Relaxed structures from a DFT study of MeCHO adsorbed on α-cristobalite SiO2(101) with 4.9 single silanols per nm²

They can include metastable forms and reference structures, such as a clean host or a free molecule. Learned potentials proposed many of the starting structures, and made any amorphous part.

A slab (C2H20O65Si32), relaxed in r2SCAN+rVV10 with the first 40 atoms held:
119
Lattice="12.8567 0 0 -2.0524 12.6918 0 0 0 29" pbc="T T F"
H 7.08 2.814 5
H 3.353 5.987 5
H -0.375 9.16 5
H 8.755 12.333 5
H 1.73 0.184 5.474
H 10.859 3.357 5.474
H 7.132 6.53 5.474
H 3.405 9.703 5.474
O 5.86 1.102 6.332
O 2.133 4.275 6.332
O 11.262 7.448 6.332
O 7.535 10.621 6.332
Si 6.589 2.542 6.355
Si 2.862 5.715 6.355
Si -0.866 8.888 6.355
Si 8.264 12.061 6.355
Si 2.254 0.294 6.843
O 9.267 0.518 6.773
Si 11.383 3.467 6.843
O 5.539 3.691 6.773
Si 7.656 6.64 6.843
O 1.812 6.864 6.773
Si 3.929 9.813 6.843
O 10.941 10.037 6.773
O 0 2.816 6.898
O 9.129 5.989 6.898
O 5.402 9.162 6.898
O 1.675 12.335 6.898
Si 5.232 0.017 7.345
O 2.383 1.84 7.29
Si 1.505 3.19 7.345
O 11.512 5.013 7.29
Si 10.634 6.363 7.345
O 7.785 8.186 7.29
Si 6.907 9.536 7.345
O 4.058 11.358 7.29
O 7.806 2.577 7.414
O 4.078 5.75 7.414
O 0.351 8.923 7.414
O 9.48 12.096 7.414
Si 9.109 1.721 7.848
O 10.408 2.679 7.862
Si 5.377 4.89 7.851
O 6.678 5.847 7.864
Si 1.651 8.066 7.853
O 2.954 9.019 7.865
Si 10.774 11.238 7.851
O -0.774 12.187 7.865
O 5.273 0.624 8.84
O 1.541 3.833 8.822
O 10.676 7.008 8.821
O 6.893 10.166 8.833
O 8.941 1.153 9.345
O 5.182 4.294 9.341
O 10.523 10.672 9.341
O 1.462 7.506 9.36
O 0.133 2.118 10.222
O 9.181 5.348 10.193
Si 4.616 0.369 10.29
Si 0.886 3.551 10.263
Si 9.99 6.749 10.251
O 5.461 8.535 10.31
Si 6.258 9.951 10.301
O 1.752 11.657 10.255
O 3.597 1.588 10.603
O -0.158 4.737 10.605
O 8.982 7.958 10.59
O 5.269 11.164 10.68
Si 9.426 1.389 10.872
Si 5.666 4.504 10.872
Si 1.919 7.689 10.902
Si 11.048 10.839 10.863
O -0.339 10.192 10.982
O 10.892 0.765 11.126
O 7.144 3.903 11.109
O 9.559 2.96 11.231
O 5.772 6.075 11.224
O 3.389 7.075 11.159
Si 8.684 4.309 11.34
O 2.016 9.24 11.348
O -1.662 12.394 11.28
O 5.746 0.378 11.444
Si 12.445 1.1 11.369
O 2.046 3.583 11.389
O 11.14 6.725 11.389
Si 4.941 7.447 11.392
O 7.451 9.946 11.392
Si 1.17 10.622 11.36
Si 3.364 2.71 11.746
Si -0.394 5.864 11.742
O 8.358 0.659 11.819
O 4.628 3.719 11.835
O 0.869 6.873 11.832
Si 8.753 9.066 11.751
O 10.034 10.049 11.847
Si 5.076 12.303 11.832
O -0.176 1.81 12.821
O 8.891 5.02 12.797
O 1.262 11.344 12.81
O 5.127 8.027 12.903
H 0.73 1.762 13.159
O 3.017 1.984 13.163
H 9.784 4.958 13.162
O -0.71 5.143 13.17
H 8.676 7.394 13.235
H 6.032 8.248 13.165
O 8.409 8.317 13.156
H 3.361 1.091 13.287
H -0.422 4.227 13.265
O 5.053 11.715 13.323
H 1.777 10.867 13.49
H 4.332 11.178 13.685
H 2.751 7.074 14.126
H 1.363 8.191 14.277
O 3.059 10.126 14.42
C 2.306 7.879 14.719
C 3.279 8.99 14.802
H 4.256 8.758 15.255
H 2.146 7.464 15.719

A slab (C2H20O65Si32), relaxed in r2SCAN+rVV10 with the first 40 atoms held:
119
Lattice="12.8567 0 0 -2.0524 12.6918 0 0 0 29" pbc="T T F"
H 7.08 2.814 5
H 3.353 5.987 5
H -0.375 9.16 5
H 8.755 12.333 5
H 1.73 0.184 5.474
H 10.859 3.357 5.474
H 7.132 6.53 5.474
H 3.405 9.703 5.474
O 5.86 1.102 6.332
O 2.133 4.275 6.332
O 11.262 7.448 6.332
O 7.535 10.621 6.332
Si 6.589 2.542 6.355
Si 2.862 5.715 6.355
Si -0.866 8.888 6.355
Si 8.264 12.061 6.355
Si 2.254 0.294 6.843
O 9.267 0.518 6.773
Si 11.383 3.467 6.843
O 5.539 3.691 6.773
Si 7.656 6.64 6.843
O 1.812 6.864 6.773
Si 3.929 9.813 6.843
O 10.941 10.037 6.773
O 0 2.816 6.898
O 9.129 5.989 6.898
O 5.402 9.162 6.898
O 1.675 12.335 6.898
Si 5.232 0.017 7.345
O 2.383 1.84 7.29
Si 1.505 3.19 7.345
O 11.512 5.013 7.29
Si 10.634 6.363 7.345
O 7.785 8.186 7.29
Si 6.907 9.536 7.345
O 4.058 11.358 7.29
O 7.806 2.577 7.414
O 4.078 5.75 7.414
O 0.351 8.923 7.414
O 9.48 12.096 7.414
Si 1.645 8.063 7.849
Si 10.783 11.239 7.85
Si 9.106 1.72 7.855
O 10.408 2.675 7.863
Si 5.377 4.892 7.856
O 6.68 5.848 7.863
O 2.954 9.013 7.866
O -0.775 12.197 7.864
O 5.257 0.675 8.813
O 1.532 3.836 8.821
O 10.673 7.011 8.818
O 6.9 10.131 8.851
O 1.389 7.485 9.332
O 8.933 1.157 9.363
O 5.191 4.325 9.358
O 10.616 10.664 9.351
O 0.072 2.178 10.235
O 9.195 5.358 10.218
O 1.814 11.665 10.237
Si 4.602 0.415 10.258
Si 0.862 3.592 10.261
Si 9.996 6.765 10.252
Si 6.286 9.938 10.333
O 5.487 8.537 10.418
O 3.551 1.596 10.595
O -0.158 4.795 10.599
O 8.988 7.984 10.574
O 5.305 11.176 10.67
Si 1.925 7.662 10.849
Si 9.41 1.386 10.895
Si 5.658 4.527 10.898
Si -1.739 10.889 10.875
O 3.382 6.992 10.966
O 7.139 3.927 11.131
O -0.268 10.287 11.129
O 10.877 0.767 11.163
O 2.086 9.222 11.234
O -1.645 12.456 11.247
O 9.53 2.956 11.26
O 5.761 6.083 11.307
O 5.772 0.481 11.367
Si 12.429 1.137 11.377
O 2.02 3.6 11.391
Si 8.68 4.325 11.363
O 11.148 6.778 11.386
Si 4.867 7.428 11.434
O 7.487 9.96 11.425
Si 1.291 10.619 11.37
Si 3.337 2.726 11.739
Si -0.39 5.915 11.747
Si 8.818 9.092 11.74
O 4.618 3.706 11.83
O 0.885 6.904 11.835
O 10.069 10.113 11.832
Si 5.03 12.323 11.787
O 8.365 0.622 11.865
O -0.185 1.805 12.846
O 8.896 5.037 12.818
O 1.536 11.289 12.834
O 4.759 7.955 12.947
H 0.734 1.79 13.153
O 2.973 2.005 13.156
H 9.804 5.026 13.151
O -0.752 5.192 13.161
H 8.61 7.399 13.192
O 8.661 8.363 13.185
H 2.448 11.259 13.161
O 4.641 11.694 13.222
H 3.384 1.153 13.337
H -0.369 4.325 13.328
H 5.423 8.46 13.433
H 5.241 11.048 13.653
H 7.608 11.973 13.892
H 9.095 11.018 14.193
O 6.204 9.871 14.441
C 8.114 11.304 14.585
C 7.329 10.078 14.862
H 7.807 9.324 15.507
H 8.309 11.817 15.533

A slab (C2H20O65Si32), relaxed in r2SCAN+rVV10 with the first 40 atoms held:
119
Lattice="12.8567 0 0 -2.0524 12.6918 0 0 0 29" pbc="T T F"
H 7.08 2.814 5
H 3.353 5.987 5
H -0.375 9.16 5
H 8.755 12.333 5
H 1.73 0.184 5.474
H 10.859 3.357 5.474
H 7.132 6.53 5.474
H 3.405 9.703 5.474
O 5.86 1.102 6.332
O 2.133 4.275 6.332
O 11.262 7.448 6.332
O 7.535 10.621 6.332
Si 6.589 2.542 6.355
Si 2.862 5.715 6.355
Si -0.866 8.888 6.355
Si 8.264 12.061 6.355
Si 2.254 0.294 6.843
O 9.267 0.518 6.773
Si 11.383 3.467 6.843
O 5.539 3.691 6.773
Si 7.656 6.64 6.843
O 1.812 6.864 6.773
Si 3.929 9.813 6.843
O 10.941 10.037 6.773
O 0 2.816 6.898
O 9.129 5.989 6.898
O 5.402 9.162 6.898
O 1.675 12.335 6.898
Si 5.232 0.017 7.345
O 2.383 1.84 7.29
Si 1.505 3.19 7.345
O 11.512 5.013 7.29
Si 10.634 6.363 7.345
O 7.785 8.186 7.29
Si 6.907 9.536 7.345
O 4.058 11.358 7.29
O 7.806 2.577 7.414
O 4.078 5.75 7.414
O 0.351 8.923 7.414
O 9.48 12.096 7.414
Si 5.375 4.892 7.848
Si 9.102 1.718 7.853
O 10.408 2.67 7.866
O 6.681 5.843 7.866
Si 1.652 8.067 7.853
O 2.954 9.022 7.862
Si 10.779 11.237 7.854
O -0.774 12.192 7.863
O 5.277 0.664 8.819
O 1.511 3.808 8.839
O 10.669 6.989 8.829
O 6.94 10.182 8.822
O 8.878 1.148 9.348
O 5.145 4.322 9.342
O 1.48 7.508 9.358
O 10.586 10.665 9.353
Si 4.596 0.398 10.248
O 5.541 8.466 10.222
O 1.757 11.676 10.197
O 0.072 2.173 10.311
Si 0.871 3.582 10.303
O 9.251 5.312 10.269
Si 10.026 6.734 10.283
Si 6.291 9.901 10.265
O 3.574 1.598 10.583
O 8.996 7.936 10.607
O 5.243 11.08 10.616
O -0.115 4.808 10.657
Si 9.372 1.327 10.88
Si 5.666 4.498 10.862
Si 1.973 7.723 10.888
Si 11.066 10.867 10.889
O 7.136 3.853 11.019
O 10.839 0.691 11.063
O 3.446 7.111 11.121
O -0.308 10.267 11.109
O 9.485 2.88 11.306
O 5.801 6.052 11.279
O 2.087 9.291 11.272
Si 1.233 10.656 11.349
O -1.686 12.43 11.278
O 5.751 0.4 11.383
Si 12.362 1.103 11.395
O 2.052 3.566 11.413
Si 8.664 4.274 11.364
O 11.184 6.763 11.407
Si 4.998 7.45 11.371
O 7.451 9.933 11.39
Si 5.012 12.218 11.742
O 8.329 0.528 11.836
Si 3.375 2.703 11.753
O 4.646 3.703 11.839
Si -0.327 5.946 11.801
O 0.932 6.955 11.845
Si 8.767 9.06 11.752
O 10.037 10.058 11.84
O 8.824 4.994 12.807
O 5.231 8.153 12.824
O 1.439 11.392 12.796
O 12.422 1.723 12.89
H 3.174 0.98 13.154
O 3.161 1.946 13.178
H 0.404 2.056 13.225
H 6.756 2.453 13.209
H 6.138 8.121 13.16
O 8.408 8.332 13.164
H 2.335 11.343 13.158
O 4.657 11.519 13.174
O -0.465 5.307 13.278
H 8.788 7.459 13.314
H 4.994 10.628 13.325
H 11.569 4.851 13.477
H 8.38 4.525 13.558
C 6.837 2.671 14.292
O 7.53 3.595 14.676
H 4.996 1.909 14.935
H 6.303 0.747 14.969
C 6.055 1.79 15.187
H 6.231 2.025 16.234

A slab (C2H20O65Si32), relaxed in r2SCAN+rVV10 with the first 40 atoms held:
119
Lattice="12.8567 0 0 -2.0524 12.6918 0 0 0 29" pbc="T T F"
H 7.08 2.814 5
H 3.353 5.987 5
H -0.375 9.16 5
H 8.755 12.333 5
H 1.73 0.184 5.474
H 10.859 3.357 5.474
H 7.132 6.53 5.474
H 3.405 9.703 5.474
O 5.86 1.102 6.332
O 2.133 4.275 6.332
O 11.262 7.448 6.332
O 7.535 10.621 6.332
Si 6.589 2.542 6.355
Si 2.862 5.715 6.355
Si -0.866 8.888 6.355
Si 8.264 12.061 6.355
Si 2.254 0.294 6.843
O 9.267 0.518 6.773
Si 11.383 3.467 6.843
O 5.539 3.691 6.773
Si 7.656 6.64 6.843
O 1.812 6.864 6.773
Si 3.929 9.813 6.843
O 10.941 10.037 6.773
O 0 2.816 6.898
O 9.129 5.989 6.898
O 5.402 9.162 6.898
O 1.675 12.335 6.898
Si 5.232 0.017 7.345
O 2.383 1.84 7.29
Si 1.505 3.19 7.345
O 11.512 5.013 7.29
Si 10.634 6.363 7.345
O 7.785 8.186 7.29
Si 6.907 9.536 7.345
O 4.058 11.358 7.29
O 7.806 2.577 7.414
O 4.078 5.75 7.414
O 0.351 8.923 7.414
O 9.48 12.096 7.414
Si 9.101 1.719 7.845
O 10.408 2.668 7.867
Si 5.381 4.893 7.852
O 6.681 5.85 7.862
Si 1.65 8.065 7.855
O 2.953 9.02 7.863
Si 10.778 11.238 7.856
O -0.774 12.191 7.864
O 5.24 0.644 8.834
O 1.542 3.805 8.835
O 10.663 7.008 8.823
O 6.946 10.185 8.818
O 8.849 1.143 9.332
O 5.219 4.329 9.357
O 1.462 7.491 9.355
O 10.566 10.678 9.356
O 9.264 5.294 10.225
O 5.478 8.504 10.195
Si 6.268 9.916 10.248
Si 4.593 0.411 10.292
O 0.117 2.138 10.287
Si 0.9 3.555 10.291
Si 10.01 6.733 10.266
O 1.751 11.688 10.287
O 3.598 1.629 10.648
O -0.124 4.766 10.606
O 8.966 7.912 10.622
O 5.243 11.115 10.587
Si 9.385 1.312 10.845
Si 5.702 4.551 10.889
Si 1.94 7.697 10.891
Si 11.046 10.857 10.895
O 10.851 0.664 10.974
O 7.173 3.937 11.148
O 3.42 7.096 11.125
O -0.337 10.236 11.089
O 9.523 2.866 11.269
O 5.815 6.118 11.263
O 2.043 9.26 11.277
O -1.703 12.41 11.327
O 5.775 0.407 11.401
Si 12.361 1.097 11.367
O 2.054 3.58 11.421
Si 8.731 4.271 11.369
O 11.174 6.755 11.39
Si 4.963 7.485 11.354
O 7.42 9.92 11.382
Si 1.194 10.631 11.391
Si -0.362 5.89 11.746
Si 5.035 12.225 11.745
O 8.362 0.533 11.835
Si 3.405 2.763 11.8
O 4.654 3.785 11.841
O 0.904 6.891 11.841
Si 8.735 9.054 11.751
O 10.01 10.039 11.833
O 12.453 1.835 12.809
O 8.99 4.952 12.831
O 5.184 8.212 12.8
O 1.308 11.278 12.875
H 9.92 4.99 13.101
H 6.087 8.168 13.147
O -0.724 5.155 13.158
O 8.364 8.348 13.173
H 4.935 10.544 13.214
H 2.189 11.456 13.221
O 4.774 11.496 13.177
O 3.309 2.114 13.276
H -0.336 4.282 13.297
H 2.657 1.423 13.418
H 8.746 7.482 13.35
H 11.92 1.394 13.508
H 8.156 2.083 14.108
O 10.759 0.351 14.295
H 9.79 2.742 14.425
C 9.609 0.613 14.583
C 9.061 1.988 14.713
H 6.848 12.479 14.781
H 8.751 2.144 15.752

A slab (C2H20O65Si32), relaxed in r2SCAN+rVV10 with the first 40 atoms held:
119
Lattice="12.8567 0 0 -2.0524 12.6918 0 0 0 29" pbc="T T F"
H 7.08 2.814 5
H 3.353 5.987 5
H -0.375 9.16 5
H 8.755 12.333 5
H 1.73 0.184 5.474
H 10.859 3.357 5.474
H 7.132 6.53 5.474
H 3.405 9.703 5.474
O 5.86 1.102 6.332
O 2.133 4.275 6.332
O 11.262 7.448 6.332
O 7.535 10.621 6.332
Si 6.589 2.542 6.355
Si 2.862 5.715 6.355
Si -0.866 8.888 6.355
Si 8.264 12.061 6.355
Si 2.254 0.294 6.843
O 9.267 0.518 6.773
Si 11.383 3.467 6.843
O 5.539 3.691 6.773
Si 7.656 6.64 6.843
O 1.812 6.864 6.773
Si 3.929 9.813 6.843
O 10.941 10.037 6.773
O 0 2.816 6.898
O 9.129 5.989 6.898
O 5.402 9.162 6.898
O 1.675 12.335 6.898
Si 5.232 0.017 7.345
O 2.383 1.84 7.29
Si 1.505 3.19 7.345
O 11.512 5.013 7.29
Si 10.634 6.363 7.345
O 7.785 8.186 7.29
Si 6.907 9.536 7.345
O 4.058 11.358 7.29
O 7.806 2.577 7.414
O 4.078 5.75 7.414
O 0.351 8.923 7.414
O 9.48 12.096 7.414
Si 1.643 8.063 7.846
Si 9.105 1.718 7.855
O 10.408 2.674 7.864
Si 5.378 4.894 7.857
O 6.683 5.846 7.863
O 2.953 9.011 7.867
Si 10.783 11.239 7.852
O -0.774 12.196 7.863
O 5.262 0.643 8.831
O 1.541 3.829 8.823
O 10.658 6.999 8.827
O 6.93 10.17 8.829
O 1.364 7.473 9.321
O 8.915 1.151 9.356
O 5.192 4.359 9.374
O 10.616 10.664 9.353
O 0.104 2.124 10.207
O 9.246 5.294 10.239
O 5.511 8.454 10.193
O 1.796 11.628 10.244
Si 4.617 0.363 10.28
Si 0.875 3.547 10.258
Si 10.016 6.72 10.274
Si 6.271 9.886 10.274
O 3.587 1.561 10.629
O -0.163 4.733 10.606
O 8.984 7.905 10.643
O 5.249 11.074 10.649
Si 1.918 7.63 10.829
Si 9.395 1.328 10.894
Si 5.657 4.532 10.918
O 3.392 6.981 10.899
Si -1.756 10.861 10.887
O 10.88 0.737 11.112
O 7.139 3.942 11.142
O -0.287 10.251 11.144
O 2.066 9.182 11.242
O 9.492 2.888 11.31
Si 4.883 7.449 11.303
O -1.653 12.422 11.285
O 5.775 0.38 11.407
Si 12.425 1.11 11.361
O 2.033 3.561 11.387
Si 8.691 4.285 11.388
O 5.743 6.083 11.385
O 11.185 6.745 11.391
O 7.445 9.897 11.391
Si 1.274 10.583 11.378
O 8.371 0.509 11.835
Si 3.352 2.7 11.756
O 4.621 3.699 11.841
Si -0.368 5.859 11.752
O 0.922 6.833 11.829
Si 8.781 9.065 11.751
O 10.041 10.07 11.818
Si 5.039 12.207 11.796
O 4.873 8.294 12.671
O -0.217 1.83 12.811
O 8.911 5.001 12.839
O 1.532 11.237 12.847
H 0.679 1.767 13.171
O 2.993 2.006 13.185
H 9.811 4.955 13.19
O -0.716 5.137 13.17
O 8.516 8.401 13.22
H 2.451 11.226 13.152
O 4.694 11.548 13.23
H -0.406 4.232 13.287
H 8.709 7.462 13.318
H 3.413 1.165 13.391
H 5.228 10.813 13.594
C 5.271 8.165 14.025
H 6.938 9.14 14.032
H 5.883 7.26 14.128
O 6.035 9.297 14.359
H 3.415 7.284 14.631
H 3.48 9.05 14.765
C 4.048 8.128 14.902
H 4.338 8.041 15.949
